Relaxed structures: amorphous Ta78Hf13Ti9 oxide

A learned potential made each cell by melting and quenching, and DFT then relaxed it at 0 K.

A cell of the glass, with its volume free (Hf4O69Ta22Ti3), relaxed in r2SCAN+rVV10:
98
Lattice="10.854 0 0 0 10.854 0 0 0 10.854" pbc="T T T"
Ta 4.386 7.397 0.025
O 9.614 0.529 0.056
Ta 9.408 9.387 0.237
O 5.718 1.307 0.42
O 0.237 3.145 0.405
O 9.273 7.435 0.389
O 0.509 9.425 0.415
O 6.153 5.967 0.533
O 3.557 5.842 0.885
Ta 9.543 2.073 1.04
O 2.795 3.231 1.139
Ta 4.444 4.227 1.165
Hf 1.842 10.587 1.32
O 6.463 3.687 1.402
O 3.88 0.002 1.506
Ti 10.399 6.212 1.608
O 8.836 5.291 1.805
O 4.847 8.22 1.776
O 0.726 1.265 1.914
O 8.89 9.557 1.985
O 0.824 4.997 2.109
Ta 6.209 1.574 2.243
O 8.07 1.672 2.244
Ta 1.275 3.193 2.265
Ta 6.987 5.672 2.314
O 6.244 10.475 2.422
O 4.612 2.756 2.7
O 0.264 7.524 2.741
O 2.358 9.233 2.681
O 7.271 7.411 2.812
O 5.085 5.452 2.906
O 10.092 3.022 2.953
Ta 4.376 9.511 3.008
Hf 7.691 9.259 3.531
O 7.389 4.409 3.788
O 2.238 2.833 3.851
O 2.462 6.017 3.892
Ta 1.641 7.744 4.018
O 5.843 1.426 4.22
O 3.754 8.04 4.23
O 3.658 0.272 4.404
Ta 9.051 3.841 4.391
O 10.211 5.358 4.386
O 5.796 9.449 4.497
O 9.065 10.425 4.521
Ta 4.047 2.39 4.581
Ta 4.257 6.074 4.649
O 4.289 4.161 5.059
O 8.32 8.02 5.071
O 1.512 9.46 5.059
O 8.432 2.229 5.355
O 6.022 6.518 5.425
Ti 5.425 0.035 5.648
O 0.708 7.122 5.592
Ta 9.119 0.629 5.995
O 10.326 3.601 6.023
O 0.157 1.07 6.111
O 8.482 5.247 6.091
O 2.592 1.834 6.172
Ta 2.319 10.665 6.176
Ta 10.56 5.695 6.317
Ta 7.605 6.965 6.33
O 5.021 1.878 6.407
O 3.565 6.462 6.386
O 7.106 10.813 6.361
Ta 1.026 2.822 6.749
O 4.073 10.137 6.687
O 1.509 4.739 6.758
O 9.496 7.059 7.349
O 7.014 8.301 7.649
O 4.006 4.111 7.687
O 1.609 10.129 7.791
O 9.01 10.82 7.847
Ta 3.025 5.837 8.072
Ta 4.994 2.662 8.181
Ta 7.324 10.053 8.304
O 10.412 5.066 8.372
O 1.693 7.173 8.399
O 0.7 2.587 8.515
O 6.746 3.254 8.51
O 5.923 0.381 8.77
O 4.427 6.563 9.111
O 3.812 1.595 9.202
Ta 9.638 6.649 9.329
O 10.251 8.55 9.265
O 7.95 5.878 9.379
Hf 1.416 8.919 9.375
O 2.223 4.673 9.49
Ti 0.607 4.123 9.703
O 5 9.183 10.143
O 7.813 9.568 10.054
O 4.949 3.832 10.229
Hf 7.006 4.269 10.216
Ta 4.502 0.149 10.308
O 2.566 10.551 10.267
O 0.013 5.78 10.62
O 8.569 3.107 10.711
O 2.677 8.013 10.728

A cell of the glass, with its volume free (Hf4O72Ta24Ti2), relaxed in r2SCAN+rVV10:
102
Lattice="11.1408 0 0 0 11.1408 0 0 0 11.1408" pbc="T T T"
O 9.072 10.1 0.292
Ta 1.15 4.607 0.397
O 7.842 7.647 0.424
O 10.655 7.891 0.367
O 7.526 3.664 0.663
Ta 10.816 9.741 0.926
O 2.827 4.055 1.031
O 6.499 10.375 1.027
Ti 2.128 7.428 1.144
Ta 6.823 1.952 1.236
O 6.211 5.871 1.203
Ta 9.312 3.629 1.358
O 8.944 5.762 1.386
Ta 4.474 4.94 1.467
O 5.232 3.106 1.661
O 0.233 3.519 1.71
O 8.581 1.885 1.948
O 0.887 5.934 1.973
O 1.349 8.877 2.014
O 3.549 6.591 2.07
Ta 7.639 6.912 2.384
O 6.199 8.195 2.467
O 10.308 10.477 2.574
Ta 5.719 10.035 2.801
O 5.855 0.965 2.857
O 3.917 9.797 2.88
O 8.906 8.223 2.984
O 9.637 4.18 3.278
Ta 0.583 4.634 3.5
O 4.832 4.713 3.486
O 1.429 0.112 3.742
O 7.035 3.106 3.842
Ta 5.139 2.716 3.868
O 2.388 4.884 3.907
Hf 2.167 9.419 3.933
O 3.368 1.966 3.968
O 7.632 5.968 3.962
Ta 9.723 9.518 4.154
O 0.705 2.861 4.273
O 6.507 9.752 4.516
Ta 3.767 6.079 4.615
O 2.712 7.597 4.642
O 0.25 9.016 4.635
O 9.13 0.022 4.893
Ta 1.724 1.488 4.931
Hf 8.301 4.219 4.869
O 0.168 5.548 5.072
O 5.459 7.106 5.063
O 3.141 10.296 5.622
O 5.124 2.881 5.701
O 8.632 8.719 5.725
O 9.292 2.684 5.771
Ta 6.629 8.318 5.84
O 0.307 0.839 6.29
O 3.752 5.338 6.275
Ta 9.479 1.013 6.459
O 6.946 4.596 6.489
O 9.244 5.329 6.461
O 2.611 2.187 6.564
O 10.829 7.564 6.671
Ti 11.08 5.761 6.887
O 5.582 9.197 7.024
O 7.625 0.923 7.155
Hf 5.067 4.117 7.333
O 7.654 7.322 7.359
Ta 3.751 10.025 7.351
O 0.25 3.867 7.535
Ta 9.437 8.304 7.632
O 9.888 10.153 7.557
Ta 1.952 3.086 8.05
Ta 7.967 5.354 7.957
O 1.456 6.148 8.034
O 3.328 8.258 8.035
O 4.801 0.349 8.094
O 2.221 10.619 8.204
O 9.913 1.298 8.487
O 6.113 2.86 8.489
O 5.918 5.676 8.527
Ta 6.464 1.044 8.618
O 3.542 3.809 8.63
O 8.838 3.766 8.63
O 9.803 6.359 8.64
Hf 0.344 10.894 8.719
O 1.119 1.656 8.938
O 0.46 8.703 8.899
Ta 1.931 7.603 9.135
O 7.229 10.443 9.192
Ta 10.401 2.96 9.314
O 8.819 8.346 9.537
O 1.114 3.735 9.89
O 7.8 5.718 9.973
O 5.835 8.257 10.163
Ta 6.03 6.435 10.367
O 6.641 1.39 10.62
O 4.394 5.568 10.743
O 1.545 6.313 10.715
Ta 9.408 6.677 10.686
Ta 7.423 9.453 10.721
O 0.457 10.77 10.749
O 10.269 4.856 10.823
O 2.735 8.326 10.833
O 9.94 2.412 11.007

A cell of the glass, with its volume free (Hf4O69Ta22Ti3), relaxed in r2SCAN+rVV10:
98
Lattice="11.1766 0 0 0 11.1766 0 0 0 11.1766" pbc="T T T"
Ta 5.814 4.025 0.127
O 1.332 9.101 0.065
O 7.416 0.047 0.43
O 1.422 2.858 0.358
O 4.493 0.226 0.585
Ta 1.568 7.073 0.617
O 7.457 4.725 0.787
Ta 3.054 9.934 0.824
O 1.685 0.13 1.11
O 10.181 9.659 1.115
O 5.758 2.157 1.176
O 3.134 7.993 1.159
O 10.207 5.428 1.379
O 8.457 7.41 1.528
Hf 9.077 0.169 1.572
O 4.891 4.541 1.697
O 10.57 1.536 1.807
Ti 1.428 1.823 1.839
O 1.825 5.555 1.818
O 0.302 7.621 2.056
Ta 8.399 5.57 2.242
Ti 4.698 1.09 2.398
O 3.131 1.902 2.521
Ta 9.773 8.287 2.587
O 3.787 10.145 2.593
Ta 0.314 4.911 2.69
O 8.261 1.352 3.072
O 0.705 3.093 3.178
O 9.422 4.178 3.223
O 8.956 9.964 3.174
O 6.882 5.166 3.44
Ti 5.243 4.277 3.488
O 5.81 0.006 3.603
O 5.578 2.457 3.622
O 9.201 6.784 3.731
Hf 9.929 2.37 3.772
O 5.95 8.507 4.103
O 3.494 4.541 4.196
O 10.817 0.502 4.275
O 0.368 5.673 4.337
Ta 4.601 9.566 4.372
O 3.208 8.233 4.604
O 10.524 8.633 4.617
Ta 6.925 1.23 4.651
O 3.441 0.309 4.876
Ta 9.846 10.398 5.102
O 7.868 2.856 5.154
O 8.133 11.12 5.424
Hf 10.33 6.749 5.527
O 10.46 2.875 5.643
O 5.536 4.23 5.568
O 8.776 5.495 5.908
Ta 3.564 4.399 6.06
O 5.836 1.082 6.199
Ta 7.349 4.42 6.218
O 1.707 4.158 6.348
Ta 2.617 7.796 6.341
O 1.074 6.875 6.421
Ta 3.98 0.756 6.524
O 3.997 6.277 6.455
O 1.793 9.517 6.471
O 4.733 9.816 6.484
O 3.759 2.602 6.738
O 1.28 1.309 6.939
O 10.496 10.657 6.851
Ta 0.374 3.024 7.094
O 9.805 7.663 7.252
O 6.399 5.791 7.407
Ta 1.045 10.709 7.707
O 7.807 3.597 7.845
O 10.689 4.745 7.886
O 3.13 10.998 8.059
O 3.431 7.92 8.155
O 3.632 4.77 8.297
Ta 4.995 6.399 8.382
O 10.214 2.33 8.454
Ta 4.626 9.59 8.582
O 5.819 8.111 8.797
O 0.352 9.15 8.781
O 1.383 3.078 9.022
Ta 9.256 4.162 8.959
Ta 10.03 7.462 9.086
O 5.676 11.117 9.148
O 8.843 5.988 9.389
O 0.83 0.266 9.556
Ta 2.755 4.075 9.836
O 9.331 8.954 9.943
O 5.413 5.466 10.038
O 6.744 2.63 10.17
O 3.779 9.549 10.248
Hf 11.089 2.061 10.309
O 0.224 6.975 10.307
O 4.134 3.072 10.521
Ta 10.939 9.978 10.492
O 9.773 3.518 10.638
O 2.461 5.738 10.598
O 9.9 0.449 10.778
Ta 6.071 0.956 10.768

A cell of the glass, with its volume free (Hf3O72Ta24Ti3), relaxed in r2SCAN+rVV10:
102
Lattice="11.317 0 0 0 11.317 0 0 0 11.317" pbc="T T T"
Ta 6.609 7.582 0.229
Ta 8.68 3.128 0.262
O 4.67 4.854 0.289
Ta 7.082 11.071 0.461
O 7.748 1.527 0.823
O 10.688 1.676 0.942
Ta 3.072 7.91 0.931
O 3.203 9.733 0.936
O 4.767 7.297 1.237
O 10.212 8.162 1.216
O 8.524 9.941 1.314
Hf 3.935 0.325 1.408
O 4.368 2.328 1.567
O 1.761 0.658 1.769
O 9.213 3.639 1.992
Ta 4.575 4.114 1.971
O 7.377 7.399 2.063
O 5.868 10.887 2.136
O 2.939 4.913 2.388
O 2.12 7.684 2.59
Ta 10.531 2.38 2.742
O 6.194 4.901 2.701
Ta 9.221 8.489 2.738
O 0.683 3.436 2.989
O 3.63 0.401 3.415
O 11.156 0.754 3.465
Ta 7.178 6.201 3.696
O 7.881 9.696 3.715
Ta 1.782 0.643 3.768
O 8.97 6.851 3.772
O 10.863 8.577 3.79
O 4.225 3.401 4.015
Ti 1.059 7.576 4.048
O 4.781 9.217 4.039
Ta 6.238 10.494 4.031
Hf 2.22 4.231 4.102
O 9.182 2.248 4.202
O 6.179 1.095 4.308
O 1.026 5.8 4.61
O 1.646 10.4 4.713
O 6.076 7.157 4.812
O 1.858 2.186 4.899
O 7.763 4.786 4.922
O 3.683 6.071 5.053
Ta 5.297 2.476 5.293
Ta 4.239 7.912 5.324
O 2.242 8.142 5.362
Ta 8.809 3.396 5.567
O 10.506 4.259 5.598
O 6.535 10.259 5.967
O 4.042 1.61 6.207
O 7.143 2.478 6.263
O 2.354 4.218 6.282
O 5.179 4.179 6.359
O 8.711 8.669 6.393
Ti 1.932 9.911 6.487
O 10.964 6.761 6.641
O 3.931 9.528 6.555
Ta 0.467 5 6.803
O 0.101 9.613 6.788
Ti 2.195 2.039 6.945
Ta 3.88 5.324 6.979
O 1.819 0.301 7.101
O 4.521 7.203 7.184
O 9.294 2.856 7.411
Ta 10.303 8.337 7.428
Ta 7.651 9.883 7.448
O 0.624 3.01 7.499
O 8.335 0.294 7.581
O 1.958 5.982 7.988
O 2.21 8.784 8.131
Ta 7.519 2.007 8.176
O 10.763 4.924 8.401
O 6.211 9.099 8.427
O 5.913 1.125 8.494
O 3.106 2.274 8.481
Ta 4.309 9.016 8.472
O 6.894 3.771 8.655
O 9.144 9.181 8.745
O 4.292 4.992 8.768
Ta 10.52 3.078 9.003
O 3.978 10.714 8.983
O 11.239 7.899 9.211
Ta 1.716 7.342 9.314
Ta 4.271 1.278 9.619
O 8.806 2.162 9.699
O 0.36 1.752 9.78
Ta 5.743 4.606 9.979
O 3.568 8.015 9.985
O 6.062 6.506 10.084
O 5.028 2.829 10.272
O 8.18 10.793 10.308
O 10.243 3.902 10.686
O 8.318 7.706 10.816
O 2.753 0.885 10.875
Hf 9.537 9.276 10.859
O 0.042 10.429 10.965
O 5.328 0.408 11.132
O 7.346 4.324 11.237
O 1.724 6.949 11.17
Ta 0.818 0.724 11.312
O 6.129 9.301 11.254

A cell of the glass, with its volume free (Hf4O72Ta24Ti2), relaxed in r2SCAN+rVV10:
102
Lattice="10.8909 0 0 0 10.8909 0 0 0 10.8909" pbc="T T T"
O 6.073 3.635 0.084
O 8.782 3.591 0.097
Ta 2.28 1.581 0.555
O 3.849 2.527 0.572
O 10.536 5.739 0.704
Ta 7.417 7.262 0.659
O 4.218 5.647 0.871
O 5.502 10.276 0.956
O 2.281 10.676 1.234
O 7.805 5.567 1.34
O 9.058 7.997 1.25
O 6.906 1.59 1.443
O 0.489 8.341 1.42
Ta 4.834 3.996 1.468
Ta 9.427 4.508 1.629
O 3.322 8.122 1.7
O 10.228 2.788 1.988
O 1.743 2.249 2.211
O 6.361 7.428 2.345
Ta 1.909 9.188 2.35
O 7.892 9.925 2.446
Ta 6.334 0.067 2.531
O 6.17 3.912 2.851
O 3.667 3.614 2.996
Hf 9.547 8.924 3.021
O 4.659 1.117 3.119
O 0.19 4.887 3.09
O 0.253 10.186 3.059
Ta 0.455 2.896 3.491
O 8.651 4.104 3.508
O 5.47 9.671 3.83
O 1.155 7.318 3.854
O 9.403 7.165 4.039
Ta 5.415 7.798 3.95
O 7.288 1.205 4.063
O 10.405 1.452 4.141
O 3.699 7.197 4.118
Ta 7.213 3.134 4.242
O 2.392 9.708 4.173
Ta 3.779 2.236 4.28
O 1.927 1.546 4.576
Ta 10.818 6.102 4.649
O 9.214 10.076 4.663
Ta 0.668 0.002 4.872
O 5.383 2.894 5.176
O 10.884 3.949 5.305
O 2.869 3.809 5.393
O 6.144 6.983 5.455
Hf 2.314 7.962 5.511
O 0.488 9.088 5.665
O 8.701 2.251 5.756
Ta 8.388 0.327 5.904
O 7.032 9.795 5.868
O 4.109 0.653 5.961
O 7.357 4.1 6.011
O 4.257 8.71 6.22
O 0.922 6.499 6.256
O 10.372 0.407 6.415
Ti 9.469 3.785 6.434
O 9.39 5.658 6.479
O 3.236 6.297 6.735
Ta 5.413 10.2 6.667
O 6.529 1.157 6.814
O 1.796 10.82 6.844
Ta 3.222 4.271 7.1
Ta 6.191 3.052 7.2
O 5.124 4.804 7.331
Hf 5.295 6.967 7.311
O 9.369 8.358 7.305
O 1.829 2.511 7.441
Hf 0.076 9.677 7.639
Ta 3.105 0.969 7.675
O 4.277 2.642 7.73
O 1.767 8.461 7.747
O 8.551 10.706 7.856
O 7.113 6.462 7.98
Ta 8.949 6.757 8.028
O 10.063 3.326 8.101
O 5.913 8.871 8.137
O 1.925 4.734 8.44
Ta 1.831 6.675 8.405
O 4.599 10.871 8.427
O 7.221 3.007 8.716
O 10.78 0.553 8.894
Ta 0.545 2.273 8.863
O 10.81 6.591 8.899
O 3.825 6.755 8.98
O 2.376 1.044 9.486
O 10.232 9.151 9.723
Ta 8.789 10.471 9.692
O 6.76 0.545 9.775
O 8.665 6.826 10.009
Ta 5.627 9.768 9.981
O 3.805 9.18 10.184
O 1.798 7.139 10.354
O 7.548 9.18 10.427
Ta 7.423 2.292 10.634
O 0.913 2.741 10.634
O 5.707 7.672 10.619
O 9.055 1.071 10.745
Ti 10.557 7.37 10.821
Ta 3.72 7.378 10.858

A cell of the glass, with its volume free (Hf4O69Ta22Ti3), relaxed in r2SCAN+rVV10:
98
Lattice="11.0752 0 0 0 11.0752 0 0 0 11.0752" pbc="T T T"
Ti 3.097 6.965 0.324
O 9.516 10.873 0.321
O 10.772 2.472 0.544
O 4.685 6.224 0.545
Ta 1.529 1.866 0.6
O 10.139 5.788 0.594
Ta 5.239 0.767 0.778
O 6.176 3.832 0.75
O 1.659 5.989 0.792
O 1.302 0.055 0.887
O 3.487 1.981 0.976
O 7.333 6.442 0.975
O 6.988 0.967 1.384
Hf 8.855 1.562 1.372
O 0.415 8.457 1.485
O 3.924 10.532 1.55
O 8.892 3.68 1.595
Ta 5.966 5.371 1.699
Ta 2.325 9.61 1.682
Hf 9.449 9.237 1.76
Ta 0.212 6.535 2.024
O 3.128 7.845 2.094
O 1.662 2.922 2.28
O 7.641 8.867 2.511
O 4.104 4.672 2.569
O 9.324 10.996 2.728
Ta 3.491 2.93 2.767
O 4.926 1.573 2.894
O 10.175 5.33 3.149
O 5.31 6.818 3.198
O 10.063 7.811 3.226
O 7.004 4.792 3.33
O 8.603 2.158 3.434
O 1.538 6.337 3.387
Ta 8.738 4.153 3.466
O 1.873 10.11 3.474
Ta 3.394 6.631 3.787
Ti 6.719 7.938 3.75
Ta 8.656 0.346 4.52
O 3.475 2.555 4.646
O 7.965 7.075 4.748
O 6.735 0.627 4.818
O 10.507 0.869 4.77
Ti 4.864 1.081 4.812
O 3.338 8.144 4.84
O 5.873 8.972 4.885
O 1.012 3.201 5.013
O 3.348 5.232 5.037
Ta 9.666 7.912 5.079
O 8.836 9.642 5.222
O 9.27 3.86 5.316
O 0.341 8.786 5.437
Ta 1.863 9.854 5.393
O 3.904 10.679 5.354
Ta 10.518 2.494 5.752
Ta 2.477 3.873 6.157
O 8.666 1.323 6.289
O 10.094 6.59 6.336
O 1.321 0.203 6.434
O 5.208 1.841 6.415
Ta 4.709 9.046 6.442
O 1.063 4.843 6.927
O 5.165 7.199 6.859
O 2.745 9.018 6.945
Ta 6.904 1.296 7.105
O 6.158 10.268 7.067
O 2.629 2.363 7.287
O 10.993 2.437 7.5
O 3.666 4.793 7.513
O 7.111 2.963 7.875
Ta 10.954 5.977 7.954
Ta 1.389 1.217 8.224
O 1.139 7.21 8.232
Ta 4.644 6.075 8.327
O 4.594 9.173 8.503
O 8.36 9.558 8.694
O 10.706 0.44 8.862
O 6.97 0.597 8.867
O 9.417 6.786 8.904
O 2.309 10.826 8.909
Hf 2.25 8.814 8.966
Ta 6.381 9.776 9.048
O 5.794 4.988 9.232
O 10.812 4.543 9.33
O 3.364 6.915 9.436
O 6.658 7.76 9.467
O 0.313 9.069 9.614
Ta 9.877 10.093 9.678
O 1.733 2.247 9.867
Hf 6.714 3.238 9.858
O 8.161 4.885 10.118
Ta 8.12 6.907 10.274
O 5.32 1.852 10.352
O 8.5 2.47 10.529
Ta 9.762 4.07 10.819
O 5.784 10.303 10.757
O 2.671 8.783 10.949
O 9.014 8.406 11.054
